Relaxed crystal structures

In2PbSe (I-42d), relaxed in r2SCAN+rVV10:
{"group": "I-42d", "cell": {"a": 6.441, "c": 13.069}, "sites": [["In", "8d", 0.2612, 0.25, 0.125], ["Pb", "4a", 0, 0, 0], ["Se", "4b", 0, 0, 0.5]]}

In2SnTe (I-42d), relaxed in r2SCAN+rVV10:
{"group": "I-42d", "cell": {"a": 6.566, "c": 13.313}, "sites": [["In", "8d", 0.2298, 0.25, 0.125], ["Sn", "4a", 0, 0, 0], ["Te", "4b", 0, 0, 0.5]]}

In2GeTe (I-42d), relaxed in r2SCAN+rVV10:
{"group": "I-42d", "cell": {"a": 6.358, "c": 12.747}, "sites": [["In", "8d", 0.206, 0.25, 0.125], ["Ge", "4a", 0, 0, 0], ["Te", "4b", 0, 0, 0.5]]}
